Relaxed crystal structures

Li2C6H2O4·2H2O (C2/m), relaxed in r2SCAN:
{"group": "C2/m", "cell": {"a": 15.902, "b": 6.364, "c": 7.909, "beta": 116.25}, "sites": [["Li", "4i", 0.1008, 0, 0.0484], ["Li", "4i", 0.2824, 0, 0.9341], ["H", "4i", 0.1638, 0, 0.5208], ["H", "4i", 0.4862, 0, 0.1688], ["H", "8j", 0.1746, 0.3165, 0.2901], ["H", "8j", 0.2441, 0.1757, 0.2461], ["C", "4i", 0.0164, 0, 0.3361], ["C", "4i", 0.0828, 0, 0.6788], ["C", "4i", 0.0941, 0, 0.5138], ["C", "4i", 0.4111, 0, 0.3367], ["C", "4i", 0.4186, 0, 0.5361], ["C", "4i", 0.4922, 0, 0.3109], ["O", "4i", 0.0213, 0, 0.1822], ["O", "4i", 0.1485, 0, 0.8441], ["O", "4i", 0.3288, 0, 0.2033], ["O", "4i", 0.3424, 0, 0.5494], ["O", "8j", 0.1858, 0.2563, 0.188]]}

Li2Sc2CO2 (R-3m), relaxed in r2SCAN:
{"group": "R-3m", "cell": {"a": 3.234, "c": 23.891}, "sites": [["C", "3a", 0, 0, 0], ["Sc", "6c", 0, 0, 0.3861], ["O", "6c", 0, 0, 0.222], ["Li", "6c", 0, 0, 0.1389]]}

Li2Sc2CO2 (R-3m), relaxed in PBEsol:
{"group": "R-3m", "cell": {"a": 3.214, "c": 23.827}, "sites": [["C", "3a", 0, 0, 0], ["Sc", "6c", 0, 0, 0.3861], ["O", "6c", 0, 0, 0.2225], ["Li", "6c", 0, 0, 0.1384]]}

Li2Sc2HfC2O2 (R-3m), relaxed in r2SCAN:
{"group": "R-3m", "cell": {"a": 3.246, "c": 31.983}, "sites": [["Hf", "3a", 0, 0, 0], ["C", "6c", 0, 0, 0.2909], ["Sc", "6c", 0, 0, 0.4152], ["O", "6c", 0, 0, 0.1254], ["Li", "6c", 0, 0, 0.1874]]}

Li2Lu2CO2 (R-3m), relaxed in r2SCAN:
{"group": "R-3m", "cell": {"a": 3.383, "c": 24.575}, "sites": [["C", "3a", 0, 0, 0], ["Lu", "6c", 0, 0, 0.3872], ["O", "6c", 0, 0, 0.2198], ["Li", "6c", 0, 0, 0.1407]]}

Li2YScCO2 (R3m), relaxed in r2SCAN:
{"group": "R3m", "cell": {"a": 3.358, "c": 24.487}, "sites": [["C", "3a", 0, 0, 0], ["Sc", "3a", 0, 0, 0.3836], ["Y", "3a", 0, 0, 0.6089], ["O", "3a", 0, 0, 0.2137], ["O", "3a", 0, 0, 0.7735], ["Li", "3a", 0, 0, 0.1327], ["Li", "3a", 0, 0, 0.8521]]}

Li2LuScCO2 (P21/m), relaxed in r2SCAN:
{"group": "P2_1/m", "cell": {"a": 5.734, "b": 3.313, "c": 8.312, "beta": 103.27}, "sites": [["Lu", "2e", 0.1388, 0.25, 0.1643], ["Sc", "2e", 0.6339, 0.75, 0.1552], ["C", "2e", 0.2578, 0.75, 0.998], ["O", "2e", 0.028, 0.75, 0.3378], ["O", "2e", 0.53, 0.25, 0.3377], ["Li", "2e", 0.3968, 0.75, 0.4199], ["Li", "2e", 0.8837, 0.25, 0.419]]}

Li4LuSc3C2O4 (R-3m), relaxed in r2SCAN:
{"group": "R-3m", "cell": {"a": 6.548, "c": 24.093}, "sites": [["C", "3a", 0, 0, 0], ["C", "9e", 0.5, 0, 0], ["Lu", "6c", 0, 0, 0.3893], ["Sc", "18h", 0.4994, 0.5006, 0.3853], ["O", "6c", 0, 0, 0.2225], ["O", "18h", 0.5023, 0.4977, 0.221], ["Li", "6c", 0, 0, 0.1377], ["Li", "18h", 0.5041, 0.4959, 0.1398]]}

LiLu2CH3 (P63/mmc), relaxed in r2SCAN:
{"group": "P6_3/mmc", "cell": {"a": 3.503, "c": 15.877}, "sites": [["C", "2a", 0, 0, 0], ["Lu", "4f", "1/3", "2/3", 0.0824], ["H", "4f", "1/3", "2/3", 0.6384], ["H", "2c", "1/3", "2/3", 0.25], ["Li", "2d", "1/3", "2/3", 0.75]]}

Li4LuSc3C2O4 (R3m), relaxed in r2SCAN:
{"group": "R3m", "cell": {"a": 3.272, "c": 48.011}, "sites": [["O", "3a", 0, 0, 0], ["Sc", "3a", 0, 0, 0.6953], ["C", "3a", 0, 0, 0.3882], ["Lu", "3a", 0, 0, 0.0828], ["O", "3a", 0, 0, 0.7806], ["O", "3a", 0, 0, 0.5021], ["O", "3a", 0, 0, 0.2235], ["Sc", "3a", 0, 0, 0.9193], ["C", "3a", 0, 0, 0.6119], ["Sc", "3a", 0, 0, 0.3049], ["Li", "3a", 0, 0, 0.4613], ["Li", "3a", 0, 0, 0.822], ["Li", "3a", 0, 0, 0.1825], ["Li", "3a", 0, 0, 0.5433]]}

Li4LuSc3C2O4 (C2/m), relaxed in r2SCAN:
{"group": "C2/m", "cell": {"a": 11.341, "b": 6.548, "c": 8.25, "beta": 103.24}, "sites": [["C", "4g", 0, 0.2561, 0], ["C", "4i", 0.2524, 0, 0.002], ["Lu", "4i", 0.9442, 0, 0.166], ["Sc", "4i", 0.4437, 0, 0.1578], ["Sc", "8j", 0.1924, 0.2515, 0.1561], ["O", "4i", 0.1411, 0, 0.3357], ["O", "4i", 0.6393, 0, 0.3337], ["O", "8j", 0.3883, 0.2478, 0.3369], ["Li", "4i", 0.3186, 0, 0.4129], ["Li", "4i", 0.8163, 0, 0.4196], ["Li", "8j", 0.0719, 0.2552, 0.4195]]}
